Relaxed structures from a DFT study of interstitial H in amorphous In-Zn oxide (In:Zn = 1:2)

They can include metastable forms and reference structures, such as a clean host or a free molecule. Learned potentials proposed many of the starting structures, and made any amorphous part.

A periodic cell (HIn24O84Zn48, charge +1), relaxed in r2SCAN:
157
Lattice="12.4378 0 0 0 12.4378 0 0 0 12.4378" pbc="T T T"
In 2.158 2.417 0.008
O 12.359 2.019 0.052
Zn 5.107 7.351 0.114
O 2.244 8.345 0.13
In 12.416 12.264 0.184
O 2.087 0.28 0.259
In 11.502 8.369 0.328
O 10.186 12.258 0.483
O 4.456 10.642 0.737
O 5.479 0.767 0.784
H 1.533 8.376 0.802
Zn 8.892 1.416 0.98
O 7.609 10.061 1.046
Zn 3.706 0.021 1.295
Zn 10.248 5.532 1.278
Zn 5.829 2.788 1.436
O 3.634 3.129 1.374
Zn 6.24 11.385 1.405
O 8.482 4.642 1.506
O 9.971 7.533 1.639
O 1.646 5.942 1.713
Zn 3.513 9.227 1.685
Zn 11.786 2.519 1.842
In 3.707 5.319 1.927
Zn 7.082 5.908 1.901
O 4.413 7.498 1.964
O 0.178 8.489 2.142
O 7.533 2.061 2.332
O 5.668 4.69 2.317
O 12.352 11.933 2.303
O 11.143 4.318 2.424
O 10.221 1.623 2.469
Zn 10.392 12.084 2.534
In 8.497 8.979 2.627
O 1.113 2.622 2.703
Zn 1.606 7.426 3.042
Zn 0.596 10.238 3.009
O 2.513 10.172 2.997
O 3.082 0.572 3.112
In 9.104 3.393 3.136
O 7.216 7.41 3.102
Zn 1.131 0.654 3.242
O 5.811 11.882 3.244
In 0.667 4.685 3.294
O 9.368 10.733 3.316
Zn 11.178 7.712 3.374
In 3.24 2.63 3.553
Zn 5.378 7.812 3.692
Zn 6.436 1.217 3.751
O 2.833 4.723 3.845
Zn 3.94 11.312 3.782
O 5.266 2.709 4.285
Zn 5.994 4.562 4.289
O 12.343 6.462 4.254
O 9.588 8.006 4.386
O 4.998 9.514 4.448
O 8.005 4.802 4.468
O 11.865 9.804 4.616
O 2.435 7.752 4.755
Zn 8.148 6.799 4.87
Zn 6.447 11.044 4.854
O 9.808 2.567 5.028
O 5.232 6.289 4.987
O 0.623 0.66 5.141
Zn 8.99 0.846 5.297
O 0.194 3.95 5.267
Zn 3.29 6.038 5.266
In 9.783 9.947 5.28
Zn 11.731 2.143 5.36
O 7.14 0.562 5.515
Zn 0.731 8.58 5.468
O 7.671 9.777 5.458
O 2.915 2.333 5.772
Zn 12.259 11.446 5.799
O 4.021 11.657 5.827
In 3.533 9.408 5.867
O 10.214 11.989 5.945
Zn 2.453 0.396 6.015
Zn 8.484 3.852 6.053
O 1.574 10.338 6.07
Zn 4.859 2.626 6.214
In 11.722 5.645 6.215
In 1.619 3.632 6.831
O 6.033 4.159 6.785
Zn 5.908 6.149 6.827
O 7.687 7.067 6.817
O 12.43 7.508 6.888
O 2.927 5.345 7.026
O 9.934 4.903 7.069
O 11.995 2.288 7.307
In 7.343 9.207 7.379
O 9.782 9.525 7.434
Zn 7.117 0.979 7.553
O 8.307 2.682 7.567
O 2.662 8.499 7.628
O 5.057 1.405 7.744
O 5.159 9.714 7.69
O 12.105 11.538 7.872
In 4.578 11.776 7.92
O 0.448 5.085 8.002
Zn 1.552 6.782 8.011
Zn 11.291 8.431 8.095
O 7.701 11.591 8.067
In 9.883 11.675 8.057
O 2.445 12.29 8.112
In 10.308 3.052 8.242
Zn 8.827 6.163 8.174
In 1.527 10.321 8.17
In 0.477 0.927 8.582
O 5.329 6.749 8.608
O 1.831 2.614 8.714
In 6.639 3.653 8.729
Zn 3.8 5.461 8.782
Zn 3.696 2.198 9.048
In 4.06 8.383 9.148
O 10.217 1.124 9.207
O 10.176 7.163 9.156
O 0.209 9.196 9.364
O 4.639 3.903 9.512
O 7.477 8.922 9.484
O 6.955 1.801 9.65
Zn 0.789 4.07 9.653
O 7.688 5.253 9.662
O 2.575 6.733 9.772
Zn 9.412 8.857 9.774
Zn 7.054 10.937 9.794
O 11.225 3.965 9.962
O 9.876 10.785 10.023
O 5.216 11.646 10.009
Zn 6.634 7.13 10.092
O 2.782 10.25 10.159
Zn 11.782 10.804 10.173
Zn 8.669 1.151 10.35
Zn 11.043 5.956 10.435
O 0.516 12.398 10.448
Zn 2.52 12.22 10.737
O 3.604 1.474 10.859
O 5.106 8.451 10.967
Zn 1.36 9.165 11.004
In 5.737 1.06 11.183
O 1.691 4.138 11.341
Zn 4.534 10.303 11.307
O 7.628 12.159 11.282
Zn 11.002 2.711 11.377
Zn 4.679 4.245 11.41
O 12.378 6.922 11.534
O 9.132 2.51 11.797
In 8.032 4.404 11.77
O 9.718 5.71 11.841
In 1.899 6.189 11.826
O 9.668 8.821 11.758
O 6.232 3.295 11.978
O 12.345 10.178 12.048
In 9.007 10.805 12.082
O 6.942 6.54 12.215
O 3.954 5.747 12.263
Zn 8.657 7.345 12.337

A periodic cell (HIn24O84Zn48, charge +1), relaxed in HSE06:
157
Lattice="12.4378 0 0 0 12.4378 0 0 0 12.4378" pbc="T T T"
O 12.36 2.022 0.059
Zn 5.091 7.343 0.105
O 2.236 8.334 0.129
O 2.084 0.304 0.244
In 12.425 12.27 0.184
In 11.511 8.378 0.32
O 10.195 12.248 0.477
O 4.45 10.655 0.731
O 5.486 0.778 0.771
H 1.529 8.355 0.799
Zn 8.9 1.424 0.976
O 7.636 10.079 1.055
Zn 3.707 0.046 1.281
Zn 10.236 5.543 1.302
Zn 5.845 2.799 1.428
O 3.595 3.131 1.368
Zn 6.233 11.377 1.407
O 8.477 4.644 1.515
O 9.985 7.547 1.635
O 1.636 5.921 1.717
Zn 3.511 9.242 1.684
Zn 11.785 2.525 1.847
In 3.687 5.313 1.915
Zn 7.065 5.91 1.888
O 4.398 7.5 1.96
O 0.184 8.487 2.129
O 7.537 2.065 2.34
O 5.645 4.697 2.304
O 12.367 11.93 2.295
O 11.137 4.316 2.434
O 10.215 1.619 2.462
Zn 10.404 12.07 2.517
In 8.51 8.982 2.621
O 1.086 2.624 2.76
Zn 1.59 7.402 3.036
Zn 0.603 10.231 3.004
O 2.523 10.17 3.019
O 3.081 0.589 3.103
In 9.104 3.386 3.133
O 7.219 7.423 3.084
O 5.807 11.873 3.248
Zn 1.129 0.656 3.256
In 0.654 4.681 3.31
O 9.374 10.727 3.322
Zn 11.186 7.739 3.391
In 3.23 2.638 3.547
Zn 5.376 7.808 3.685
Zn 6.434 1.212 3.752
O 2.825 4.722 3.833
Zn 3.939 11.333 3.785
O 5.251 2.707 4.272
Zn 5.996 4.555 4.269
O 12.321 6.449 4.265
O 9.572 8.018 4.375
O 8.006 4.788 4.469
O 4.997 9.497 4.477
O 11.854 9.776 4.605
O 2.416 7.744 4.75
Zn 8.145 6.796 4.854
Zn 6.437 11.034 4.863
O 9.812 2.556 5.016
O 5.239 6.278 4.98
O 0.622 0.645 5.155
Zn 9.006 0.827 5.294
O 0.21 3.956 5.291
Zn 3.298 6.037 5.252
In 9.774 9.942 5.284
Zn 11.746 2.151 5.379
O 7.152 0.57 5.505
Zn 0.709 8.556 5.476
O 7.676 9.794 5.491
O 2.917 2.343 5.77
In 3.486 9.412 5.829
Zn 12.251 11.431 5.807
O 3.987 11.635 5.836
Zn 2.451 0.412 6.024
Zn 8.525 3.842 6.048
O 10.218 11.969 5.957
O 1.539 10.312 6.083
Zn 4.865 2.62 6.208
In 11.738 5.63 6.237
In 1.645 3.646 6.832
O 6.019 4.146 6.811
Zn 5.925 6.134 6.817
O 7.695 7.062 6.814
O 12.434 7.487 6.905
O 2.933 5.356 7.019
O 9.955 4.897 7.077
O 11.979 2.278 7.326
In 7.345 9.19 7.385
O 9.796 9.523 7.435
Zn 7.116 0.987 7.544
O 8.309 2.697 7.583
O 2.692 8.525 7.621
O 5.052 1.376 7.732
O 5.192 9.737 7.723
O 12.106 11.538 7.89
In 4.564 11.764 7.925
O 0.472 5.075 7.999
Zn 1.569 6.784 8.01
Zn 11.299 8.427 8.104
O 7.728 11.621 8.074
In 9.886 11.667 8.065
O 2.44 12.276 8.114
Zn 8.841 6.161 8.174
In 1.531 10.317 8.172
In 10.303 3.039 8.255
In 0.481 0.92 8.57
O 5.339 6.757 8.597
O 1.836 2.599 8.69
In 6.644 3.66 8.739
Zn 3.815 5.472 8.773
Zn 3.708 2.205 9.045
In 4.086 8.388 9.125
O 10.197 1.122 9.209
O 10.177 7.168 9.166
O 0.222 9.205 9.364
O 4.642 3.912 9.51
O 7.482 8.919 9.476
Zn 0.783 4.043 9.639
O 6.929 1.817 9.663
O 7.691 5.246 9.667
O 2.586 6.744 9.764
Zn 9.409 8.863 9.781
Zn 7.047 10.948 9.77
O 11.224 3.956 9.958
O 9.885 10.784 10.025
O 5.211 11.654 10.012
Zn 6.631 7.132 10.093
O 2.781 10.271 10.163
Zn 11.792 10.815 10.168
Zn 8.646 1.153 10.345
Zn 11.033 5.954 10.45
O 0.505 12.426 10.447
Zn 2.508 12.238 10.721
O 3.609 1.485 10.856
O 5.093 8.448 10.953
Zn 1.373 9.189 11.012
In 5.729 1.048 11.178
O 1.684 4.139 11.329
Zn 4.527 10.296 11.3
O 7.627 12.147 11.277
Zn 10.998 2.691 11.366
Zn 4.685 4.247 11.407
O 12.376 6.915 11.552
O 9.128 2.514 11.794
In 8.039 4.405 11.778
In 1.895 6.186 11.808
O 9.675 8.832 11.767
O 9.712 5.701 11.854
O 6.244 3.322 11.983
O 12.351 10.187 12.048
In 9.012 10.811 12.074
O 6.945 6.559 12.216
O 3.936 5.742 12.26
Zn 8.673 7.345 12.341
In 2.153 2.425 12.421

A periodic cell (HIn24O84Zn48, charge -1), relaxed in r2SCAN:
157
Lattice="12.4378 0 0 0 12.4378 0 0 0 12.4378" pbc="T T T"
O 12.424 2.024 0.097
Zn 4.428 7.651 0.088
O 2.103 0.299 0.23
In 12.432 12.279 0.229
In 11.546 8.362 0.409
O 10.196 12.207 0.49
O 4.382 10.687 0.715
O 5.46 0.78 0.773
H 7.179 7.37 0.81
Zn 8.886 1.367 0.978
O 7.588 10.101 1.107
Zn 3.696 0.098 1.317
Zn 10.218 5.586 1.296
Zn 5.852 2.841 1.397
O 3.643 3.105 1.423
Zn 6.198 11.394 1.385
O 8.463 4.653 1.454
Zn 3.092 9.434 1.459
O 1.631 5.905 1.69
O 10.051 7.538 1.736
Zn 11.815 2.562 1.864
In 3.71 5.287 1.902
Zn 7.132 6.006 1.899
O 4.081 7.549 2.09
O 0.195 8.487 2.241
O 7.526 2.054 2.308
O 5.708 4.764 2.263
O 12.337 11.969 2.35
O 10.232 1.638 2.41
O 11.149 4.356 2.407
In 8.492 8.918 2.615
Zn 10.361 12.103 2.556
O 1.091 2.658 2.8
Zn 1.895 7.577 2.807
O 2.432 10.229 3.026
O 3.046 0.588 3.136
In 9.102 3.41 3.073
Zn 0.503 10.251 3.067
O 5.758 11.889 3.22
Zn 1.093 0.695 3.31
In 0.665 4.766 3.32
O 7.158 7.447 3.269
O 9.387 10.688 3.287
Zn 11.198 7.692 3.427
In 3.216 2.65 3.57
Zn 6.422 1.217 3.719
Zn 5.275 7.854 3.662
O 2.844 4.75 3.843
Zn 3.909 11.318 3.788
Zn 6.001 4.615 4.243
O 5.273 2.746 4.251
O 8 4.829 4.425
O 12.288 6.442 4.357
O 9.587 8.011 4.432
O 4.957 9.554 4.481
O 2.405 7.778 4.724
O 11.826 9.838 4.682
Zn 6.439 11.032 4.812
O 9.832 2.599 4.927
Zn 8.132 6.833 4.936
O 5.205 6.304 4.994
O 0.585 0.7 5.215
O 0.236 3.956 5.297
Zn 3.264 6.082 5.254
In 9.741 9.972 5.279
Zn 11.702 2.21 5.438
Zn 0.69 8.529 5.427
O 7.087 0.492 5.46
Zn 8.939 0.982 5.479
O 7.639 9.765 5.468
O 2.933 2.359 5.779
Zn 12.214 11.469 5.825
In 3.471 9.434 5.869
O 3.954 11.696 5.851
Zn 8.505 3.832 5.978
O 10.148 12.018 5.976
Zn 2.407 0.44 6.054
O 1.525 10.342 6.08
Zn 4.883 2.651 6.177
In 11.711 5.639 6.244
O 6.113 4.169 6.744
In 1.651 3.677 6.835
Zn 5.904 6.165 6.818
O 7.696 7.067 6.898
O 12.415 7.527 6.92
O 9.923 4.875 6.979
O 2.974 5.359 7.029
O 8.341 2.39 7.28
O 11.855 2.379 7.392
In 7.332 9.25 7.402
O 9.769 9.536 7.444
Zn 7.047 0.843 7.49
O 2.617 8.52 7.624
O 5.039 1.461 7.741
O 5.121 9.767 7.723
O 12.073 11.569 7.885
In 4.499 11.82 7.939
O 0.473 5.122 8.009
Zn 1.553 6.803 8.019
Zn 11.264 8.445 8.108
O 7.692 11.525 8.067
In 9.872 11.666 8.087
O 2.381 12.329 8.14
Zn 8.86 6.074 8.166
In 1.469 10.349 8.175
In 10.111 3.121 8.377
In 0.358 0.993 8.601
In 6.719 3.476 8.611
O 5.32 6.848 8.563
O 1.827 2.638 8.697
Zn 3.859 5.489 8.789
Zn 3.711 2.336 9.081
In 3.993 8.438 9.149
O 10.22 1.114 9.243
O 10.148 7.148 9.159
O 8.457 4.413 9.33
O 0.187 9.215 9.398
O 4.801 3.967 9.493
O 7.481 9.022 9.507
O 7.006 1.669 9.593
Zn 0.789 4.095 9.644
O 2.603 6.725 9.758
Zn 9.412 8.823 9.839
Zn 7.029 10.998 9.828
O 11.278 3.983 10.021
O 5.199 11.729 10.001
Zn 6.521 7.409 10.085
O 2.749 10.299 10.117
O 9.872 10.757 10.064
Zn 11.775 10.803 10.241
Zn 8.695 1.069 10.4
O 0.463 -0.001 10.461
Zn 11.048 5.973 10.459
Zn 2.469 12.278 10.679
O 3.582 1.51 10.832
O 5.084 8.565 10.971
Zn 1.37 9.127 11.045
In 5.729 1.151 11.185
O 6.861 5.933 11.194
Zn 5.231 4.715 11.305
Zn 4.472 10.427 11.276
O 7.623 12.132 11.349
Zn 11.097 2.689 11.39
O 1.635 4.167 11.354
O 12.375 6.969 11.525
In 8.186 4.282 11.6
O 9.23 2.427 11.806
O 9.709 5.761 11.849
O 9.615 8.731 11.819
O 6.314 3.211 11.936
In 1.871 6.204 11.859
O 12.362 10.181 12.095
In 8.998 10.74 12.127
O 3.97 5.765 12.268
Zn 8.471 7.225 12.29
In 2.236 2.462 12.389
O 2.445 8.301 12.401

A periodic cell (HIn24O84Zn48, charge -1), relaxed in HSE06:
157
Lattice="12.4378 0 0 0 12.4378 0 0 0 12.4378" pbc="T T T"
O 12.415 2.032 0.085
Zn 4.383 7.625 0.059
O 2.101 0.327 0.22
In 0.008 12.292 0.227
In 11.598 8.386 0.404
O 10.215 12.217 0.484
H 7.191 7.346 0.726
O 4.375 10.691 0.726
O 5.469 0.775 0.772
Zn 8.896 1.399 0.973
O 7.62 10.114 1.095
Zn 3.695 0.121 1.298
Zn 10.232 5.558 1.288
Zn 5.867 2.841 1.397
O 3.603 3.102 1.418
Zn 6.195 11.381 1.389
O 8.469 4.648 1.465
Zn 3.142 9.424 1.513
O 1.611 5.872 1.692
O 10.048 7.54 1.697
Zn 11.82 2.572 1.852
In 3.688 5.27 1.89
Zn 7.128 5.999 1.886
O 4.062 7.544 2.09
O 5.686 4.77 2.244
O 0.184 8.486 2.246
O 7.532 2.06 2.324
O 12.353 11.966 2.342
O 10.232 1.648 2.401
O 11.155 4.352 2.419
Zn 10.375 12.105 2.542
In 8.49 8.954 2.623
O 1.069 2.659 2.843
Zn 1.87 7.539 2.776
O 3.043 0.601 3.125
In 9.107 3.406 3.08
Zn 0.514 10.249 3.075
O 2.45 10.207 3.093
O 7.157 7.466 3.225
O 5.772 11.868 3.235
Zn 1.088 0.702 3.326
In 0.653 4.759 3.342
O 9.362 10.721 3.3
Zn 11.172 7.687 3.415
In 3.208 2.653 3.562
Zn 6.438 1.202 3.728
Zn 5.279 7.847 3.658
O 2.836 4.745 3.832
Zn 3.924 11.363 3.792
O 5.265 2.737 4.231
Zn 6.005 4.602 4.219
O 8 4.826 4.422
O 12.226 6.419 4.37
O 9.556 8.045 4.394
O 4.951 9.526 4.516
O 2.339 7.742 4.702
O 11.786 9.829 4.658
O 9.832 2.597 4.922
Zn 8.122 6.844 4.911
Zn 6.419 11.023 4.857
O 5.217 6.29 4.982
O 0.584 0.691 5.231
Zn 3.278 6.08 5.231
O 0.265 3.959 5.325
In 9.721 9.989 5.281
Zn 0.604 8.488 5.411
O 7.079 0.495 5.478
Zn 8.935 0.993 5.53
Zn 11.71 2.222 5.46
O 7.639 9.772 5.509
In 3.33 9.436 5.722
O 2.947 2.368 5.771
Zn 12.188 11.466 5.835
O 3.897 11.646 5.858
Zn 8.53 3.838 5.98
O 10.144 12.014 6.003
Zn 2.406 0.463 6.073
O 1.434 10.301 6.084
Zn 4.91 2.625 6.165
In 11.732 5.614 6.275
In 1.703 3.701 6.83
O 6.118 4.152 6.757
Zn 5.927 6.155 6.805
O 7.712 7.066 6.886
O 12.424 7.502 6.943
O 9.944 4.871 6.988
O 2.992 5.386 7.019
O 8.351 2.386 7.281
O 11.819 2.361 7.411
In 7.371 9.241 7.436
O 9.783 9.536 7.442
Zn 7.04 0.848 7.522
O 2.685 8.574 7.581
O 5.018 1.407 7.719
O 5.241 9.819 7.845
O 12.073 11.569 7.909
In 4.484 11.787 7.944
O 0.515 5.114 8.001
Zn 1.586 6.823 8.012
Zn 11.277 8.446 8.118
O 7.731 11.546 8.095
In 9.881 11.665 8.109
O 2.378 12.309 8.13
Zn 8.884 6.081 8.159
In 1.48 10.341 8.164
In 10.097 3.114 8.388
O 5.345 6.853 8.549
In 0.355 0.99 8.586
In 6.717 3.504 8.627
O 1.827 2.617 8.658
Zn 3.877 5.516 8.786
Zn 3.715 2.317 9.061
In 4.055 8.46 9.096
O 10.159 7.157 9.17
O 10.206 1.13 9.277
O 8.456 4.417 9.322
O 0.218 9.217 9.394
O 4.781 3.958 9.464
O 7.507 8.998 9.539
O 6.965 1.691 9.585
Zn 0.778 4.061 9.623
O 2.624 6.77 9.741
Zn 6.993 10.986 9.811
Zn 9.428 8.829 9.864
O 11.275 3.975 10.015
O 5.181 11.752 10.031
Zn 6.522 7.393 10.125
O 2.76 10.324 10.113
O 9.905 10.761 10.065
Zn 11.808 10.809 10.237
Zn 8.652 1.088 10.393
O 0.464 0.032 10.456
Zn 11.034 5.96 10.47
Zn 2.464 12.296 10.665
O 3.578 1.528 10.828
O 5.065 8.557 10.963
Zn 1.423 9.157 11.046
In 5.714 1.15 11.188
O 6.782 5.858 11.163
Zn 11.067 2.636 11.349
O 1.639 4.169 11.327
Zn 5.189 4.673 11.298
Zn 4.467 10.414 11.282
O 7.622 12.123 11.331
In 8.155 4.31 11.608
O 12.364 6.943 11.554
O 9.199 2.452 11.798
In 1.857 6.198 11.841
O 9.696 8.793 11.836
O 6.3 3.187 11.938
O 9.688 5.764 11.853
O 12.409 10.201 12.094
In 9.014 10.775 12.11
O 3.927 5.742 12.267
In 2.229 2.474 12.362
Zn 8.616 7.305 12.412
O 2.424 8.291 12.434

A periodic cell (HIn24O84Zn48, charge -1), relaxed in r2SCAN:
157
Lattice="12.4378 0 0 0 12.4378 0 0 0 12.4378" pbc="T T T"
O 12.327 2.128 0.113
In 2.102 2.539 0.237
Zn 4.348 7.741 0.172
In 12.406 12.388 0.258
In 11.673 8.386 0.382
O 10.301 12.207 0.476
Zn 2.066 10.038 0.583
O 2.018 0.504 0.685
O 5.421 0.881 0.944
Zn 8.723 1.35 0.889
O 4.561 10.699 0.893
O 7.687 10.079 0.99
Zn 10.254 5.49 1.296
Zn 6.394 11.523 1.329
Zn 3.734 0.133 1.541
Zn 5.843 2.865 1.517
O 3.678 3.169 1.52
O 8.477 4.658 1.514
O 9.954 7.499 1.63
O 1.626 5.949 1.749
Zn 7.051 5.979 1.735
Zn 11.74 2.602 1.91
In 3.728 5.306 1.99
O 4.138 7.439 2.111
O 0.064 8.421 2.294
O 10.136 1.673 2.356
O 7.486 2.062 2.399
O 5.715 4.76 2.37
O 12.31 11.921 2.373
O 11.144 4.382 2.53
Zn 2.122 7.882 2.535
O 2.308 9.961 2.518
Zn 10.35 12.165 2.509
O 1.142 2.749 2.614
In 8.491 9.017 2.603
Zn 4.294 10.293 2.76
O 7.209 7.42 3.045
In 9.036 3.38 3.137
Zn 0.398 10.213 3.107
Zn 1.089 0.745 3.153
O 5.879 11.746 3.227
Zn 11.048 7.53 3.314
O 9.474 10.714 3.295
O 3.041 0.55 3.42
In 0.679 4.825 3.355
In 3.222 2.663 3.642
Zn 5.369 7.644 3.646
Zn 6.381 1.111 3.746
O 2.824 4.755 3.917
O 5.281 2.697 4.301
Zn 6.022 4.545 4.32
O 4.929 9.381 4.316
O 12.125 6.419 4.431
O 9.535 8.076 4.383
O 8.015 4.808 4.515
O 2.347 7.802 4.59
Zn 8.164 6.779 4.828
O 11.955 9.829 4.86
O 0.478 0.774 4.999
O 9.761 2.568 5.023
O 5.249 6.264 5.061
Zn 6.167 11.103 5.074
Zn 3.278 6.15 5.246
Zn 0.516 8.161 5.174
O 0.248 3.935 5.293
In 9.77 10.029 5.279
Zn 2.79 0.19 5.443
Zn 11.673 2.178 5.375
Zn 8.921 0.881 5.452
O 7.623 9.921 5.529
O 7.061 0.637 5.612
In 3.332 9.517 5.575
O 2.986 2.207 5.812
Zn 12.307 11.587 5.823
O 1.827 10.917 6.039
O 4.407 11.501 6.034
Zn 8.433 3.807 6.107
O 10.179 12.023 6.051
Zn 4.971 2.492 6.229
In 11.689 5.53 6.344
In 1.694 3.559 6.809
O 6.14 4.107 6.8
O 7.753 7.02 6.82
Zn 5.978 6.095 6.883
O 0.042 7.446 6.908
O 2.997 5.335 6.99
O 9.905 4.816 7.144
O 12.001 2.253 7.352
O 2.793 8.541 7.351
In 7.552 9.114 7.399
O 9.8 9.524 7.436
O 8.342 2.544 7.583
Zn 7.138 0.873 7.678
Zn 1.652 6.755 7.848
O 5.082 1.42 7.863
O 12.214 11.561 7.88
O 0.542 5.029 7.987
Zn 11.322 8.44 8.026
O 5.554 9.821 8.092
In 1.637 10.339 8.115
In 4.562 11.784 8.108
In 9.986 11.674 8.178
In 10.304 2.986 8.308
Zn 8.821 6.1 8.261
O 7.844 11.623 8.348
In 0.56 0.924 8.63
O 1.885 2.619 8.731
O 5.439 6.709 8.7
O 2.557 12.267 8.669
In 6.665 3.547 8.757
Zn 3.842 5.465 8.776
In 4.2 8.388 8.988
O 10.237 7.144 9.119
Zn 3.724 2.203 9.171
O 10.247 1.111 9.33
O 0.232 9.198 9.276
O 4.676 3.93 9.54
O 7.856 5.022 9.632
O 2.558 6.767 9.64
O 7.653 8.794 9.581
Zn 6.775 10.582 9.647
O 6.957 1.738 9.743
Zn 0.839 4.06 9.655
O 2.905 9.794 9.8
O 11.289 3.974 9.944
Zn 9.581 8.83 9.861
O 10.095 10.75 10.105
O 5.293 11.67 10.246
Zn 8.677 1.175 10.44
Zn 11.101 5.945 10.396
Zn 6.559 7.268 10.383
Zn 12.037 10.703 10.365
Zn 1.575 8.409 10.491
O 0.518 0.032 10.569
Zn 2.523 12.394 10.786
O 3.615 1.585 11.032
O 5.119 8.522 11.035
In 5.755 1.112 11.344
Zn 11.009 2.796 11.412
O 1.659 4.135 11.387
Zn 4.753 4.33 11.433
O 0.009 7.003 11.414
Zn 4.302 10.33 11.365
In 8.084 4.436 11.745
O 9.166 2.598 11.813
O 9.841 8.846 11.825
H 2.706 11.05 11.773
O 7.755 0.115 11.903
O 9.862 5.68 11.853
O 6.25 3.33 12.033
In 1.821 6.097 12.031
In 9.055 10.85 12.031
O 7.118 6.478 12.14
O 3.932 5.757 12.303
Zn 8.807 7.341 12.324
O 2.362 8.206 12.327
O 0.166 10.218 12.255

A periodic cell (HIn24O84Zn48, charge -1), relaxed in HSE06:
157
Lattice="12.4378 0 0 0 12.4378 0 0 0 12.4378" pbc="T T T"
O 12.264 2.088 0.068
Zn 4.327 7.695 0.144
In 1.986 2.593 0.35
In 12.412 12.371 0.255
In 11.673 8.389 0.378
O 10.315 12.189 0.477
O 2.03 0.532 0.607
Zn 2.081 10.02 0.573
O 5.435 0.893 0.94
Zn 8.704 1.367 0.869
O 4.556 10.725 0.891
O 7.714 10.091 1.015
Zn 10.222 5.497 1.307
Zn 6.391 11.522 1.339
Zn 3.731 0.167 1.507
Zn 5.852 2.877 1.509
O 3.648 3.167 1.539
O 8.462 4.649 1.532
O 9.956 7.513 1.64
Zn 7.034 5.98 1.723
Zn 11.656 2.631 1.82
O 1.611 5.931 1.763
In 3.712 5.298 1.99
O 4.13 7.417 2.103
O 0.06 8.424 2.284
O 10.101 1.662 2.351
O 7.474 2.064 2.412
O 5.694 4.768 2.368
O 12.326 11.927 2.361
O 1.093 2.748 2.539
O 11.13 4.383 2.529
Zn 2.126 7.881 2.543
O 2.311 9.957 2.512
Zn 10.358 12.15 2.497
In 8.509 9.02 2.61
Zn 4.292 10.312 2.761
O 7.217 7.43 3.041
In 9.02 3.364 3.14
Zn 0.402 10.213 3.099
Zn 1.063 0.777 3.164
O 5.871 11.743 3.242
Zn 11.054 7.545 3.323
O 9.465 10.721 3.328
O 3.02 0.578 3.399
In 0.656 4.807 3.351
In 3.239 2.666 3.649
Zn 5.367 7.644 3.63
Zn 6.384 1.107 3.759
O 2.798 4.735 3.907
O 5.278 2.699 4.308
Zn 6.03 4.542 4.303
O 4.916 9.376 4.313
O 12.118 6.405 4.434
O 9.53 8.088 4.388
O 8.018 4.789 4.519
O 2.344 7.804 4.594
Zn 8.173 6.765 4.804
O 11.949 9.82 4.854
O 0.471 0.764 5.003
O 9.759 2.552 5.021
O 5.247 6.257 5.046
Zn 6.159 11.091 5.088
Zn 3.278 6.14 5.226
Zn 0.515 8.155 5.182
O 0.263 3.925 5.296
In 9.765 10.027 5.302
Zn 2.783 0.187 5.435
Zn 11.679 2.178 5.398
Zn 8.94 0.856 5.454
O 7.08 0.642 5.619
In 3.328 9.519 5.568
O 7.631 9.943 5.595
O 2.981 2.216 5.805
Zn 12.307 11.573 5.832
O 1.821 10.902 6.04
O 4.389 11.491 6.043
Zn 8.467 3.8 6.112
O 10.185 12.007 6.09
Zn 4.967 2.506 6.236
In 11.717 5.521 6.344
In 1.715 3.572 6.81
O 6.14 4.098 6.824
O 7.769 6.989 6.809
Zn 5.982 6.08 6.862
O 0.048 7.432 6.912
O 2.999 5.34 6.977
O 9.938 4.823 7.136
O 2.826 8.559 7.34
O 11.992 2.217 7.37
In 7.566 9.036 7.402
O 9.802 9.519 7.459
O 8.367 2.582 7.627
Zn 7.129 0.932 7.668
O 5.08 1.397 7.841
Zn 1.661 6.749 7.845
O 12.221 11.566 7.894
O 0.556 5.007 7.978
Zn 11.338 8.426 8.044
O 5.605 9.855 8.076
In 1.658 10.338 8.115
In 4.548 11.786 8.114
In 10.03 11.681 8.212
In 10.329 3.004 8.307
Zn 8.854 6.091 8.27
O 7.94 11.803 8.481
In 0.61 0.911 8.62
O 1.896 2.62 8.716
O 5.446 6.741 8.664
O 2.553 12.259 8.653
In 6.668 3.597 8.782
Zn 3.854 5.498 8.768
In 4.238 8.42 8.959
O 10.252 7.146 9.141
Zn 3.747 2.214 9.158
O 0.267 9.199 9.271
O 10.301 1.194 9.46
O 4.67 3.957 9.526
O 7.842 5.066 9.648
O 2.563 6.778 9.618
O 7.66 8.809 9.566
Zn 6.822 10.638 9.593
Zn 0.829 4.029 9.668
O 6.899 1.798 9.756
O 2.942 9.798 9.771
Zn 9.582 8.837 9.871
O 11.29 3.959 9.95
O 10.124 10.751 10.119
O 5.308 11.672 10.228
Zn 8.596 1.144 10.391
Zn 11.083 5.912 10.431
Zn 6.564 7.272 10.384
Zn 12.068 10.696 10.367
Zn 1.63 8.402 10.469
O 0.526 0.036 10.561
Zn 2.519 0.025 10.859
O 3.668 1.602 11.001
O 5.113 8.505 11.024
Zn 10.951 2.509 11.205
In 5.743 1.109 11.344
O 1.643 4.127 11.418
Zn 4.688 4.268 11.437
O 12.428 6.981 11.449
Zn 4.341 10.331 11.351
H 2.706 11.016 11.736
O 9.123 2.585 11.795
In 8.083 4.43 11.757
O 9.841 8.859 11.837
O 7.747 0.083 11.891
O 9.825 5.69 11.868
O 6.241 3.361 12.045
In 9.066 10.853 12.042
In 1.787 6.087 12.061
O 7.114 6.493 12.153
O 3.889 5.725 12.308
Zn 8.806 7.349 12.333
O 2.353 8.185 12.318
O 0.171 10.214 12.262
